Relaxed structures: F-43m InAs(111)A on R-3m Bi2Te3(0001)

4 cells of InAs(111)A on 4 of Bi2Te3(0001), with [01-1] along [1-210]; the film is strained by +2.1% and +2.1% in the plane and −1.2% along its normal. The learned potential PET-MAD placed the film on the substrate, for up to three pairs of terminations. DFT then relaxed up to 6 Å on each side of the interface, with the rest of the substrate held and the rest of the film rigid, and the same atoms of each slab alone.

The interface (28 As, 24 Bi, 28 In and 36 Te atoms), relaxed in r2SCAN+rVV10:
116
Lattice="8.7864 0 0 -4.3932 7.6092 0 0 0 67.2" pbc="T T F"
Te 0.007 0.005 6.903
Te 4.4 0.005 6.903
Te -2.189 3.81 6.903
Te 2.204 3.81 6.903
Bi 2.203 1.273 8.611
Bi 6.597 1.273 8.611
Bi 0.007 5.078 8.611
Bi 4.4 5.078 8.611
Te 0.003 2.54 10.675
Te 4.397 2.54 10.675
Te -2.193 6.345 10.675
Te 2.2 6.345 10.675
Bi 0 0 12.711
Bi 4.393 0 12.711
Bi -2.197 3.805 12.711
Bi 2.197 3.805 12.711
Te 2.197 1.268 14.43
Te 6.59 1.268 14.43
Te 0 5.073 14.43
Te 4.393 5.073 14.43
Te 0 2.536 17.443
Te 4.393 2.536 17.443
Te -2.197 6.341 17.443
Te 2.197 6.341 17.443
Bi 0 0 19.162
Bi 4.393 0 19.162
Bi -2.197 3.805 19.162
Bi 2.197 3.805 19.162
Te 2.197 1.268 21.2
Te 6.59 1.268 21.2
Te 0 5.073 21.2
Te 4.393 5.073 21.2
Bi 0 2.536 23.238
Bi 4.393 2.536 23.238
Bi -2.197 6.341 23.238
Bi 2.197 6.341 23.238
Te 0 0 24.957
Te 4.393 0 24.957
Te -2.197 3.805 24.957
Te 2.197 3.805 24.957
Te 2.197 1.268 27.97
Te 6.59 1.268 27.97
Te 0 5.073 27.97
Te 4.393 5.073 27.97
Bi 0 2.536 29.689
Bi 4.393 2.536 29.689
Bi -2.197 6.341 29.689
Bi 2.197 6.341 29.689
Te 4.417 0.002 31.701
Te -2.185 3.784 31.701
Te -4.345 7.582 31.726
Te 2.217 3.794 31.782
Bi 6.58 1.275 33.723
Bi 0.064 5.037 33.653
Bi 2.157 1.24 33.887
Bi 4.399 5.122 33.887
Te 0.041 2.595 35.445
Te 2.169 6.277 35.445
Te 4.445 2.507 35.569
As -3.336 7 35.784
Te -1.184 5.762 36.41
In 2.46 3.659 37.723
In -3.987 7.381 38.505
In -1.837 3.792 38.703
In 0.198 7.316 38.702
As 6.901 1.096 39.068
As 2.501 1.23 39.197
As 4.584 4.837 39.197
As 0.516 4.784 39.399
In 2.55 1.081 41.85
In 6.941 1.073 41.795
In 4.739 4.872 41.85
In 0.363 4.872 41.992
As 0.353 2.341 42.706
As 4.746 2.341 42.706
As -1.843 6.145 42.706
As 2.55 6.145 42.706
In 0.353 2.341 45.348
In 4.746 2.341 45.348
In -1.843 6.146 45.348
In 2.55 6.146 45.348
As -1.843 3.609 46.177
As 2.55 3.609 46.177
As -4.04 7.413 46.177
As 0.353 7.413 46.177
In -1.843 3.609 48.819
In 2.55 3.609 48.819
In -4.04 7.414 48.819
In 0.353 7.414 48.819
As 2.55 1.072 49.648
As 6.943 1.072 49.648
As 0.353 4.877 49.648
As 4.747 4.877 49.648
In 2.55 1.073 52.289
In 6.943 1.073 52.289
In 0.353 4.877 52.289
In 4.746 4.877 52.289
As 0.353 2.341 53.119
As 4.746 2.341 53.119
As -1.843 6.145 53.119
As 2.55 6.145 53.119
In -1.843 6.144 55.743
In 0.372 2.348 55.759
In 4.734 2.347 55.759
In 2.553 6.126 55.76
As -1.84 3.583 56.595
As 2.554 3.607 56.56
As -4.058 7.426 56.6
As 0.376 7.423 56.595
In 2.553 3.611 59.194
In -1.841 4.136 59.174
In -3.59 7.156 59.181
In -0.087 7.157 59.18
As 2.553 1.131 60.313
As 0.406 4.848 60.318
As 4.7 4.85 60.316

The strained slab of F-43m InAs(111)A alone (28 As and 28 In atoms), relaxed in r2SCAN+rVV10:
56
Lattice="8.7864 0 0 -4.3932 7.6092 0 0 0 38.4" pbc="T T F"
As 0.572 2.224 7.24
In -1.371 3.349 8.881
In 2.517 3.36 8.883
In -3.832 7.579 8.883
As 4.964 4.761 9.454
In 0.549 7.315 9.912
As 2.737 0.974 10.082
As 7.158 0.963 10.066
As 0.567 4.768 10.063
In 4.955 4.77 12.314
In 2.769 0.959 12.691
In 7.142 0.96 12.682
In 0.561 4.781 12.679
As 0.561 2.234 13.429
As 4.954 2.234 13.429
As -1.636 6.039 13.429
As 2.757 6.039 13.429
In 0.561 2.234 16.07
In 4.954 2.234 16.07
In -1.636 6.039 16.07
In 2.757 6.039 16.07
As -1.636 3.502 16.899
As 2.757 3.502 16.899
As -3.833 7.307 16.899
As 0.561 7.307 16.899
In -1.636 3.503 19.541
In 2.757 3.503 19.541
In -3.833 7.307 19.541
In 0.561 7.307 19.541
As 2.757 0.966 20.37
As 7.151 0.966 20.37
As 0.561 4.771 20.37
As 4.954 4.771 20.37
In 2.757 0.966 23.011
In 7.15 0.966 23.011
In 0.561 4.771 23.011
In 4.954 4.771 23.011
As 0.561 2.234 23.841
As 4.954 2.234 23.841
As -1.636 6.039 23.841
As 2.757 6.039 23.841
In 0.579 2.242 26.481
In 4.941 2.24 26.481
In -1.636 6.037 26.465
In 2.76 6.02 26.482
As -1.632 3.476 27.317
As 2.761 3.5 27.282
As -3.85 7.319 27.322
As 0.583 7.316 27.317
In 2.76 3.504 29.916
In -1.634 4.03 29.896
In -3.383 7.05 29.904
In 0.12 7.051 29.902
As 2.761 1.024 31.035
As 0.614 4.741 31.04
As 4.908 4.743 31.038

The interface (28 As, 24 Bi, 28 In and 36 Te atoms), relaxed in r2SCAN+rVV10:
116
Lattice="8.7864 0 0 -4.3932 7.6092 0 0 0 69.12" pbc="T T F"
Te 0.007 0.005 7.457
Te 4.4 0.005 7.457
Te -2.189 3.81 7.457
Te 2.204 3.81 7.457
Bi 2.203 1.273 9.164
Bi 6.597 1.273 9.164
Bi 0.007 5.078 9.164
Bi 4.4 5.078 9.164
Te 0.003 2.54 11.228
Te 4.397 2.54 11.228
Te -2.193 6.345 11.228
Te 2.2 6.345 11.228
Bi 0 0 13.265
Bi 4.393 0 13.265
Bi -2.197 3.805 13.265
Bi 2.197 3.805 13.265
Te 2.197 1.268 14.983
Te 6.59 1.268 14.983
Te 0 5.073 14.983
Te 4.393 5.073 14.983
Te 0 2.536 17.996
Te 4.393 2.536 17.996
Te -2.197 6.341 17.996
Te 2.197 6.341 17.996
Bi 0 0 19.715
Bi 4.393 0 19.715
Bi -2.197 3.805 19.715
Bi 2.197 3.805 19.715
Te 2.197 1.268 21.753
Te 6.59 1.268 21.753
Te 0 5.073 21.753
Te 4.393 5.073 21.753
Bi 0 2.536 23.792
Bi 4.393 2.536 23.792
Bi -2.197 6.341 23.792
Bi 2.197 6.341 23.792
Te 0 0 25.511
Te 4.393 0 25.511
Te -2.197 3.805 25.511
Te 2.197 3.805 25.511
Te 2.197 1.268 28.523
Te 6.59 1.268 28.523
Te 0 5.073 28.523
Te 4.393 5.073 28.523
Bi 0 2.536 30.242
Bi 4.393 2.536 30.242
Bi -2.197 6.341 30.242
Bi 2.197 6.341 30.242
Te 4.385 0.004 32.293
Te 8.779 0.004 32.291
Te 2.189 3.808 32.291
Te 6.583 3.807 32.284
Bi 6.58 1.216 34.344
Bi 2.187 1.271 34.29
Bi 0.038 5.101 34.344
Bi 4.338 5.1 34.346
Te -0.011 2.539 36.008
Te 4.379 2.54 36.01
Te -2.208 6.348 36.008
Te 2.185 6.345 36.149
In -0.158 2.655 39.176
In 4.553 2.667 39.18
In -2.205 6.184 39.181
As 6.594 1.012 39.327
As 0.247 5.238 39.327
As 4.119 5.26 39.324
As 2.199 1.297 39.395
In 6.589 1.286 41.991
In 0.009 5.106 41.992
In 4.375 5.112 41.988
In 2.197 1.296 42.068
As -2.202 3.836 42.85
As -0.006 0.028 42.872
As 4.4 0.024 42.871
As 2.194 3.839 42.872
In 0.015 0.02 45.505
In 4.409 0.02 45.505
In -2.181 3.824 45.505
In 2.212 3.824 45.505
As 0.015 2.556 46.335
As 4.408 2.556 46.335
As -2.181 6.36 46.335
As 2.212 6.36 46.335
In 0.015 2.556 48.976
In 4.409 2.556 48.976
In -2.181 6.361 48.976
In 2.212 6.361 48.976
As 2.212 1.288 49.806
As 6.605 1.288 49.806
As 0.015 5.092 49.806
As 4.408 5.092 49.806
In 2.212 1.288 52.447
In 6.605 1.288 52.447
In 0.015 5.092 52.447
In 4.409 5.092 52.447
As 0.015 0.019 53.276
As 4.408 0.019 53.276
As -2.181 3.824 53.276
As 2.212 3.824 53.276
In 0.015 0.02 55.918
In 4.409 0.02 55.918
In -2.181 3.824 55.918
In 2.212 3.824 55.918
As 4.409 2.555 56.348
As 0.016 2.547 56.84
As -2.187 6.364 56.839
As 2.218 6.364 56.838
In 4.419 2.548 58.841
In 0.019 2.7 59.539
In -2.049 6.278 59.542
In 2.078 6.277 59.539
As 2.349 1.358 60.192
As 6.479 1.355 60.193
As 4.408 4.934 60.187
As 0.015 5.085 60.663
In 4.41 2.554 61.671

The strained slab of F-43m InAs(111)A alone (28 As and 28 In atoms), relaxed in r2SCAN+rVV10:
56
Lattice="8.7864 0 0 -4.3932 7.6092 0 0 0 35.84" pbc="T T F"
In -0.172 2.67 6.722
In 4.559 2.684 6.72
In -2.212 6.179 6.721
As 6.591 1.027 6.769
As 2.197 1.304 6.811
As 0.238 5.244 6.77
As 4.115 5.268 6.766
In 6.583 1.292 9.442
In 0.003 5.115 9.443
In 4.369 5.12 9.438
In 2.19 1.305 9.502
As -0.012 0.037 10.324
As 4.39 0.034 10.323
As -2.209 3.843 10.312
As 2.187 3.846 10.324
In -0.007 0.032 12.959
In 4.386 0.032 12.959
In -2.204 3.837 12.959
In 2.189 3.837 12.959
As -0.008 2.568 13.788
As 4.385 2.568 13.788
As -2.204 6.373 13.788
As 2.189 6.373 13.788
In -0.007 2.568 16.429
In 4.386 2.568 16.429
In -2.204 6.373 16.429
In 2.189 6.373 16.429
As 2.189 1.3 17.259
As 6.582 1.3 17.259
As -0.008 5.105 17.259
As 4.385 5.105 17.259
In 2.189 1.3 19.9
In 6.582 1.3 19.9
In -0.007 5.105 19.9
In 4.386 5.105 19.9
As -0.008 0.032 20.729
As 4.385 0.032 20.729
As -2.204 3.836 20.729
As 2.189 3.836 20.729
In -0.007 0.032 23.371
In 4.386 0.032 23.371
In -2.204 3.837 23.371
In 2.189 3.837 23.371
As 4.386 2.567 23.801
As -0.006 2.56 24.293
As -2.21 6.377 24.292
As 2.195 6.376 24.291
In 4.396 2.561 26.294
In -0.004 2.712 26.992
In -2.072 6.291 26.995
In 2.055 6.29 26.992
As 2.327 1.37 27.645
As 6.456 1.367 27.646
As 4.385 4.947 27.641
As -0.008 5.097 28.116
In 4.387 2.567 29.124
